Relaxed crystal structures

CsCuCdSe2 (I-4m2), relaxed in r2SCAN+rVV10:
{"group": "I-4m2", "cell": {"a": 4.237, "c": 14.78}, "sites": [["Cs", "2a", 0, 0, 0], ["Cu", "2c", 0, 0.5, 0.25], ["Cd", "2d", 0, 0.5, 0.75], ["Se", "4e", 0, 0, 0.3559]]}

CsCuHgSe2 (I-4m2), relaxed in r2SCAN+rVV10:
{"group": "I-4m2", "cell": {"a": 4.253, "c": 14.722}, "sites": [["Cs", "2a", 0, 0, 0], ["Cu", "2c", 0, 0.5, 0.25], ["Hg", "2d", 0, 0.5, 0.75], ["Se", "4e", 0, 0, 0.3587]]}

CsCuHgSe2 (Cccm), relaxed in r2SCAN+rVV10:
{"group": "Cccm", "cell": {"a": 14.671, "b": 5.842, "c": 6.238}, "sites": [["Cs", "4f", 0.25, 0.75, 0], ["Cu", "4a", 0, 0, 0.25], ["Hg", "4b", 0, 0.5, 0.25], ["Se", "8l", 0.1049, 0.22, 0]]}

CsCuCdSe2 (Cccm), relaxed in r2SCAN+rVV10:
{"group": "Cccm", "cell": {"a": 14.678, "b": 5.863, "c": 6.176}, "sites": [["Cs", "4f", 0.25, 0.75, 0], ["Cu", "4a", 0, 0, 0.25], ["Cd", "4b", 0, 0.5, 0.25], ["Se", "8l", 0.1033, 0.2279, 0]]}

CsCuZnSe2 (Cccm), relaxed in r2SCAN+rVV10:
{"group": "Cccm", "cell": {"a": 14.581, "b": 5.718, "c": 5.876}, "sites": [["Cs", "4f", 0.25, 0.75, 0], ["Cu", "4a", 0, 0, 0.25], ["Zn", "4b", 0, 0.5, 0.25], ["Se", "8l", 0.0986, 0.2527, 0]]}

Cs4Cu2Cd5Se8 (P-42m), relaxed in r2SCAN+rVV10:
{"group": "P-42m", "cell": {"a": 6.111, "c": 14.684}, "sites": [["Cs", "4n", 0.2495, 0.2495, 0.7469], ["Cu", "2f", 0.5, 0, 0.5], ["Cd", "1c", 0, 0, 0.5], ["Cd", "1b", 0.5, 0.5, 0.5], ["Cd", "1d", 0.5, 0.5, 0], ["Cd", "2e", 0.5, 0, 0], ["Se", "4n", 0.2511, 0.2511, 0.1087], ["Se", "4n", 0.25, 0.25, 0.3962]]}

Cs4Cu2Cd5Se8 (I222), relaxed in r2SCAN+rVV10:
{"group": "I222", "cell": {"a": 14.613, "b": 12.104, "c": 6.241}, "sites": [["Cs", "8k", 0.2537, 0.1251, 0.7604], ["Cu", "2a", 0, 0, 0], ["Cu", "2c", 0, 0, 0.5], ["Cd", "2d", 0, 0.5, 0], ["Cd", "4g", 0, 0.2291, 0], ["Cd", "4h", 0, 0.2495, 0.5], ["Se", "8k", 0.1044, 0.109, 0.2593], ["Se", "8k", 0.1059, 0.3663, 0.764]]}

CsCuThSe3 (Cmcm), relaxed in r2SCAN+rVV10:
{"group": "Cmcm", "cell": {"a": 4.215, "b": 15.7, "c": 10.932}, "sites": [["Cs", "4c", 0, 0.7415, 0.25], ["Th", "4a", 0, 0, 0], ["Cu", "4c", 0, 0.4664, 0.25], ["Se", "8f", 0, 0.3799, 0.0636], ["Se", "4c", 0, 0.0573, 0.25]]}

CsLa2CuSe6 (C2/c), relaxed in r2SCAN+rVV10:
{"group": "C2/c", "cell": {"a": 7.223, "b": 23.429, "c": 7.243, "beta": 105.62}, "sites": [["Cs", "4d", 0.25, 0.25, 0.5], ["Cu", "4e", 0, 0.0744, 0.25], ["La", "4e", 0, 0.9318, 0.25], ["La", "4e", 0, 0.5648, 0.25], ["Se", "8f", 0.243, 0.0253, 0.4913], ["Se", "8f", 0.1499, 0.1514, 0.1039], ["Se", "8f", 0.3606, 0.1401, 0.8989]]}
